Relaxed surfaces of SrSi4O9 (P321)

Miller indices refer to the conventional cell with roughly a = 11.0 Å, c = 4.5 Å. A slab's termination, or an adsorbate's site, needn't be the most stable one. Unless it was free, the lattice is the bulk crystal's, which may come from another functional.

A (10-11) slab (81 O, 36 Si and 9 Sr atoms), relaxed in r2SCAN with the first 44 atoms held:
126
Lattice="11.0273 0 0 -5.5137 10.5527 0 0 0 27.5182" pbc="T T F"
O 5.517 5.472 11.692
O 8.048 1.56 11.763
Si 6.484 2.05 11.973
O -1.249 6.792 12.078
O 1.238 6.775 12.086
Si 1.001 2.525 12.223
O 4.296 10.284 12.224
O -4.217 10.407 12.166
Sr 3.691 7.696 12.272
O 0.574 4.12 12.386
O 4.261 3.514 12.612
O 6.763 3.509 12.615
Si 0 7.869 12.703
O 5.767 0.955 12.961
Si 9.025 0.955 12.961
Si 5.514 4.594 13.218
O -1.252 8.949 13.309
O 1.249 8.954 13.307
O 6.088 8.343 13.536
Sr -1.823 4.767 13.649
O 9.81 2.179 13.698
Si -4.512 9.938 13.699
O 1.296 2.056 13.756
O 4.265 5.671 13.844
O 6.752 5.688 13.836
Si 0.971 10.413 13.949
O 8.048 0.35 14.159
O 0.003 6.991 14.23
Si 6.564 7.127 14.547
O -3.108 10.003 14.582
O 10.949 0.147 14.654
Si -2.02 8.768 14.722
O 5.525 3.73 14.756
O -2.883 7.385 14.899
Si 0 1.91 14.992
Sr 3.645 1.91 14.992
O 2.63 6.988 15.086
O 5.525 0.09 15.229
O -0.079 3.674 15.331
Si 3.493 5.605 15.263
O 2.405 4.371 15.403
Si 1.05 7.246 15.437
O 8.048 3.47 15.826
O 5.517 7.382 15.755
O 0.495 1.047 7.147
O 0.55 5.643 7.446
O 2.183 10.467 7.544
Sr 9.396 2.258 7.605
O 5.127 1.661 8.026
Sr 2.698 6.115 8.033
O 3.708 8.266 7.968
O -4.478 9.014 8.21
Si 0.521 0.034 8.315
Si 6.423 0.62 8.312
O -1.625 4.342 8.321
Si -0.5 5.415 8.6
Si 3.214 9.596 8.597
O 9.964 0.098 8.997
O 7.194 1.871 9.024
O 0.106 9.9 8.992
Si 5.628 2.711 9.278
O -1.273 6.776 9.259
O 6.387 4.147 9.411
O 6.073 6.676 9.441
O 1.386 7.338 9.481
Si 6.512 8.215 9.622
O 4.08 3.431 9.658
O 1.231 0.367 9.779
Si 0.943 8.762 9.92
O 0.301 4.932 10.024
O 2.393 9.575 10.045
Si 6.478 5.409 10.38
O -3.043 8.194 10.429
Si -2.056 6.852 10.641
O 5.439 8.907 10.646
O 5.484 1.855 10.74
Sr -1.911 10.524 10.66
O 7.993 5.58 10.925
Si 0.072 0.051 11.029
O 2.718 5.063 11.088
Si 3.491 3.627 11.156
O -0.031 8.834 11.226
Si 1.11 5.338 11.32
O -0.121 1.731 11.359
O 2.41 2.409 11.407
Si 6.452 3.873 16.061
O -1.147 8.662 16.08
Si 1.01 4.453 16.174
O 1.321 1.683 16.263
O 9.832 1.66 16.361
O 1.217 8.562 16.415
O 0.605 6.017 16.474
Sr 3.652 9.809 16.463
Si 0.035 9.763 16.619
O 6.537 5.32 16.788
O 4.008 5.638 16.847
O 5.757 2.725 17.038
Si 8.949 2.82 17.045
Si 5.407 6.492 17.212
O 6.767 0.227 17.308
O 1.37 3.987 17.691
O -1.084 10.294 17.716
Si 1.46 1.277 17.82
O -1.205 3.94 17.905
O 4.803 8.049 17.899
Si 6.495 1.636 18.034
O -4.105 10.229 18.073
O 7.97 2.276 18.244
O 2.962 1.793 18.34
Sr -0.825 6.666 18.503
O -2.685 7.939 18.71
O 0.37 1.975 18.846
Si 0.161 3.583 18.772
Si 4.032 0.697 18.933
O 5.609 6.162 18.951
Si -3.391 9.245 19.202
O 2.945 9.856 19.154
O 5.44 1.465 19.31
Sr 2.803 5.247 19.261
O 1.494 7.395 19.317
Si 5.273 7.696 19.435
Si 2.651 8.421 19.577
O 0.421 4.606 19.933
O -2.325 10.303 19.973
O 6.327 8.71 20.106
O 3.869 7.586 20.323
